Relaxed surfaces of TiPt2O6 (Pnn2)

Miller indices refer to the conventional cell with roughly a = 13.5 Å, b = 4.6 Å, c = 3.1 Å. A slab's termination, or an adsorbate's site, needn't be the most stable one. Unless it was free, the lattice is the bulk crystal's, which may come from another functional.

A (310) slab (48 O, 16 Pt and 8 Ti atoms), relaxed in r2SCAN:
72
Lattice="3.0914 0 0 0 19.3038 0 0 0 26.87" pbc="T T F"
O 3.079 6.423 7.33
O 3.079 12.872 7.374
O 3.08 19.165 7.424
O 1.534 17.036 8.208
O 1.533 4.297 8.29
O 1.533 10.655 8.366
Ti 1.536 19.098 8.428
O 1.533 1.825 8.563
Pt 3.079 3.088 8.623
Pt 1.533 6.264 8.556
O 1.533 8.28 8.612
Pt 1.533 12.685 8.589
Pt 3.079 15.847 8.609
Ti 3.079 9.493 8.741
O 1.533 14.624 8.96
O 3.078 5.997 9.824
O 3.078 18.977 9.824
O 3.078 12.512 9.896
O 3.081 3.124 10.61
O 3.079 9.612 10.567
O 3.08 16.221 10.587
O 1.533 7.518 11.516
O 1.533 1.098 11.659
O 1.536 13.929 11.731
Pt 3.079 6.277 11.792
Ti 0.008 12.709 11.791
Pt 1.534 15.927 11.82
Pt 3.078 19.127 11.771
Ti 1.525 3.037 11.86
O 1.533 5.011 11.939
Pt 1.534 9.488 11.864
O 1.535 11.48 11.973
O 1.533 17.906 12.079
O 3.08 2.975 13.056
O 3.079 9.233 13.085
O 3.079 15.821 13.081
O 3.079 0.186 13.785
O 3.08 6.444 13.814
O 3.079 12.902 13.789
O 1.533 10.817 14.791
O 1.533 4.408 14.931
O 1.535 17.243 14.897
Ti 1.525 6.383 15.01
Pt 1.534 19.235 15.006
Pt 3.079 3.142 15.078
Pt 3.078 9.596 15.099
Pt 1.534 12.796 15.05
O 1.536 14.794 15.139
Ti 0.008 16.014 15.079
O 1.533 8.321 15.211
O 1.533 1.902 15.354
O 3.081 6.296 16.26
O 3.08 12.502 16.283
O 3.079 19.111 16.303
O 3.078 3.422 17.046
O 3.078 9.746 17.046
O 3.078 16.211 16.974
O 1.533 14.099 17.91
Ti 3.079 19.23 18.129
Pt 3.079 6.331 18.247
O 1.533 1.14 18.258
Pt 1.533 3.155 18.314
O 1.533 7.594 18.307
Pt 3.079 12.876 18.261
Pt 1.533 16.038 18.281
Ti 1.536 9.625 18.442
O 1.533 18.068 18.504
O 1.533 5.122 18.58
O 1.534 11.687 18.662
O 3.08 9.558 19.446
O 3.079 2.997 19.54
O 3.079 15.851 19.496

A (100) slab (12 O, 4 Pt and 2 Ti atoms), relaxed in r2SCAN with the first 8 atoms held:
18
Lattice="3.0914 0 0 0 4.6045 0 0 0 27.8407" pbc="T T F"
O 1.54 3.921 11.604
O 3.086 1.618 11.703
Pt 1.541 2.299 12.768
O 3.088 3.112 13.749
O 1.54 0.799 14.092
Ti 3.023 0 15.025
O 1.54 3.805 15.957
O 3.088 1.493 16.301
O 3.086 1.702 7.327
Ti 1.54 2.136 8.274
O 3.086 3.151 9.176
O 1.54 0.736 9.506
Pt 3.086 4.571 10.531
Pt 1.541 2.294 17.287
O 1.543 0.66 18.415
O 3.086 2.957 18.393
Pt 3.089 0.091 19.542
O 1.542 4.341 20.673

A (210) slab (72 O, 24 Pt and 12 Ti atoms), relaxed in r2SCAN with the first 42 atoms held:
108
Lattice="6.1828 0 0 0 16.3288 0 0 0 26.1071" pbc="T T F"
O 3.088 0.212 11.101
O 6.179 0.212 11.101
Ti 1.477 6.866 11.152
Ti 4.568 6.866 11.152
O 3.088 13.52 11.204
O 6.179 13.52 11.204
O 1.542 8.762 11.665
O 4.633 8.762 11.665
O 1.54 11.293 11.745
O 4.632 11.293 11.745
Pt 3.086 10.03 11.783
Pt 6.178 10.03 11.783
O 3.086 6.547 12.338
O 6.177 6.547 12.338
Pt 1.541 13.168 12.428
Pt 4.632 13.168 12.428
O 3.086 3.656 12.517
O 6.177 3.656 12.517
O 1.54 15.108 12.919
O 4.632 15.108 12.919
Ti 3.023 0 13.054
Ti 6.114 0 13.054
O 1.54 1.221 13.188
O 4.632 1.221 13.188
O 3.086 12.673 13.59
O 6.177 12.673 13.59
Pt 1.541 3.161 13.679
Pt 4.632 3.161 13.679
O 3.086 9.782 13.769
O 6.177 9.782 13.769
Pt 3.086 6.299 14.324
Pt 6.178 6.299 14.324
O 1.54 5.036 14.362
O 4.632 5.036 14.362
O 1.542 7.567 14.442
O 4.633 7.567 14.442
O 3.088 2.809 14.904
O 6.179 2.809 14.904
Ti 1.477 9.463 14.955
Ti 4.568 9.463 14.955
O 3.088 16.117 15.006
O 6.179 16.117 15.006
O 1.538 6.704 6.881
O 4.63 6.481 7.079
Pt 0.018 7.746 7.381
Pt 3.059 7.747 7.378
O 3.088 11.095 7.384
O 6.172 11.095 7.384
O 1.539 8.895 7.799
O 4.63 8.803 7.868
Ti 4.632 5.171 8.475
Pt 1.539 10.682 8.538
Pt 4.63 10.66 8.545
O 3.204 4.117 8.566
O 6.063 4.12 8.566
O 3.087 0.905 8.677
O 6.176 0.905 8.677
O 1.541 12.614 9.049
O 4.632 12.603 9.04
O 1.541 14.969 9.267
O 4.632 14.964 9.268
Ti 3.088 13.76 9.393
Ti 6.176 13.76 9.393
O 3.079 10.21 9.749
O 6.181 10.209 9.75
Pt 1.541 0.571 9.847
Pt 4.632 0.573 9.848
O 3.13 6.989 10.023
O 6.131 6.99 10.037
O 4.632 2.413 10.531
Pt 0.009 3.664 10.495
Pt 3.075 3.664 10.495
O 4.633 4.93 10.521
O 1.541 2.412 10.556
O 1.542 4.92 10.65
O 4.633 11.409 15.457
O 1.542 11.398 15.586
Pt 3.1 12.664 15.612
Pt 6.166 12.665 15.612
O 1.541 13.916 15.576
O 4.633 13.917 15.551
O 0.038 9.34 16.084
O 3.039 9.339 16.07
Pt 1.541 15.756 16.259
Pt 4.632 15.758 16.261
O 3.09 6.12 16.358
O 6.17 6.119 16.358
Ti 3.085 2.569 16.714
Ti 6.18 2.569 16.714
O 1.541 1.365 16.839
O 4.632 1.36 16.84
O 1.54 3.726 17.067
O 4.632 3.714 17.059
O 3.085 15.423 17.43
O 6.178 15.424 17.43
O 0.113 12.212 17.541
O 2.971 12.209 17.541
Pt 4.63 5.647 17.569
Pt 1.539 5.669 17.562
Ti 1.541 11.158 17.632
O 1.538 7.526 18.24
O 4.63 7.434 18.308
O 3.081 5.234 18.723
O 6.18 5.234 18.723
Pt 3.109 8.582 18.726
Pt 6.151 8.582 18.729
O 1.539 9.848 19.028
O 4.63 9.625 19.226

A (110) slab (72 O, 24 Pt and 12 Ti atoms), relaxed in r2SCAN:
108
Lattice="6.1828 0 0 0 14.2488 0 0 0 27.7723" pbc="T T F"
O 1.488 0.049 7.397
O 4.646 0.055 7.399
O 1.521 7.977 7.535
O 3.071 2.438 7.742
O 6.161 2.397 7.735
O 4.617 7.744 7.655
Ti 6.158 13.697 8.084
Pt 0.001 8.876 8.264
Pt 3.043 8.871 8.264
Pt 1.546 1.615 8.642
Pt 4.595 1.617 8.646
O 3.187 5.215 8.635
O 6.045 5.21 8.633
Ti 4.615 6.236 8.843
O 4.606 9.779 8.99
O 1.529 9.869 8.969
O 6.158 12.038 8.961
O 3.074 12.086 9.03
O 6.163 0.635 9.634
O 3.07 0.813 9.72
O 1.53 3.039 10.015
O 4.614 3.053 10.001
Pt 4.59 11.427 10.089
Pt 1.554 11.452 10.091
Pt 3.065 4.238 10.364
Pt 6.172 4.236 10.357
O 1.525 5.375 10.849
O 4.622 5.441 10.762
O 3.126 7.51 10.774
O 6.114 7.52 10.778
O 3.068 10.672 11.103
O 6.169 10.756 11.134
O 1.535 13.166 11.114
O 4.611 13.156 11.1
Ti 3.084 0.004 11.496
Ti 6.177 0.078 11.713
Ti 1.526 7.116 11.69
Ti 4.617 7.167 11.901
O 1.499 1.166 12.093
O 4.647 1.164 12.091
O 3.066 3.584 12.259
O 6.173 3.587 12.266
O 1.529 8.9 12.591
O 4.619 8.923 12.629
O 3.083 6.439 12.949
O 6.158 6.441 12.942
Pt 3.069 10.097 13.048
Pt 6.171 10.095 13.036
Pt 4.628 2.816 13.244
Pt 1.519 2.816 13.251
O 1.529 11.323 13.334
O 4.619 11.326 13.338
O 3.07 13.596 13.414
O 6.169 13.588 13.446
O 3.078 2.149 14.326
O 6.161 2.14 14.359
O 1.528 4.411 14.435
O 4.62 4.414 14.438
Pt 1.537 12.921 14.529
Pt 4.611 12.921 14.522
Pt 3.079 5.642 14.736
Pt 6.161 5.64 14.724
O 3.066 9.296 14.83
O 6.174 9.298 14.823
O 1.528 6.813 15.143
O 4.621 6.836 15.182
O 3.081 12.149 15.506
O 6.157 12.153 15.513
O 1.555 0.324 15.682
O 4.59 0.322 15.679
Ti 1.525 8.57 15.871
Ti 3.085 1.41 16.06
Ti 4.618 8.621 16.082
Ti 6.176 1.483 16.276
O 3.077 4.981 16.638
O 1.519 2.58 16.672
O 4.627 2.571 16.658
O 6.16 5.065 16.67
O 4.616 10.362 16.923
O 0.035 8.227 16.998
O 3.023 8.216 16.995
O 1.53 10.296 17.01
Pt 3.08 11.5 17.415
Pt 6.157 11.499 17.408
Pt 1.499 4.309 17.683
Pt 4.645 4.284 17.682
O 1.523 12.683 17.771
O 4.621 12.698 17.757
O 6.162 0.674 18.052
O 3.072 0.853 18.139
O 6.165 3.65 18.742
O 3.066 3.698 18.811
O 4.62 5.867 18.804
O 1.515 5.958 18.782
Ti 1.523 9.5 18.93
O 0.096 10.522 19.137
O 2.953 10.527 19.139
Pt 1.503 14.119 19.126
Pt 4.638 14.122 19.13
Pt 3.092 6.86 19.508
Pt 6.134 6.865 19.508
Ti 3.067 2.04 19.689
O 3.07 13.34 20.038
O 6.162 13.298 20.031
O 1.526 7.993 20.117
O 4.613 7.759 20.237
O 1.554 1.433 20.373
O 4.579 1.439 20.376
